Relaxed crystal structures

Ti2CuSi2 (P4/mbm), relaxed in r2SCAN:
{"group": "P4/mbm", "cell": {"a": 6.165, "c": 3.728}, "sites": [["Ti", "4h", 0.1732, 0.6732, 0.5], ["Cu", "2a", 0, 0, 0], ["Si", "4g", 0.3678, 0.8678, 0]]}

Ti2AgSi2 (P4/mbm), relaxed in r2SCAN:
{"group": "P4/mbm", "cell": {"a": 6.514, "c": 3.596}, "sites": [["Ti", "4h", 0.1738, 0.6738, 0.5], ["Ag", "2a", 0, 0, 0], ["Si", "4g", 0.3749, 0.8749, 0]]}

Ti2AgSi2 (C2/m), relaxed in r2SCAN:
{"group": "C2/m", "cell": {"a": 10.333, "b": 3.759, "c": 9.175, "beta": 118.7}, "sites": [["Ti", "4i", 0.0269, 0, 0.1897], ["Ti", "4i", 0.1993, 0, 0.5976], ["Ag", "4i", 0.2946, 0, 0.1472], ["Si", "4i", 0.3753, 0, 0.9272], ["Si", "4i", 0.4593, 0, 0.6024]]}

Ti2CuSi2 (P4/mnc), relaxed in r2SCAN:
{"group": "P4/mnc", "cell": {"a": 6.163, "c": 7.46}, "sites": [["Ti", "8h", 0.1783, 0.6672, 0], ["Cu", "4e", 0, 0, 0.2452], ["Si", "8g", 0.3677, 0.8677, 0.25]]}
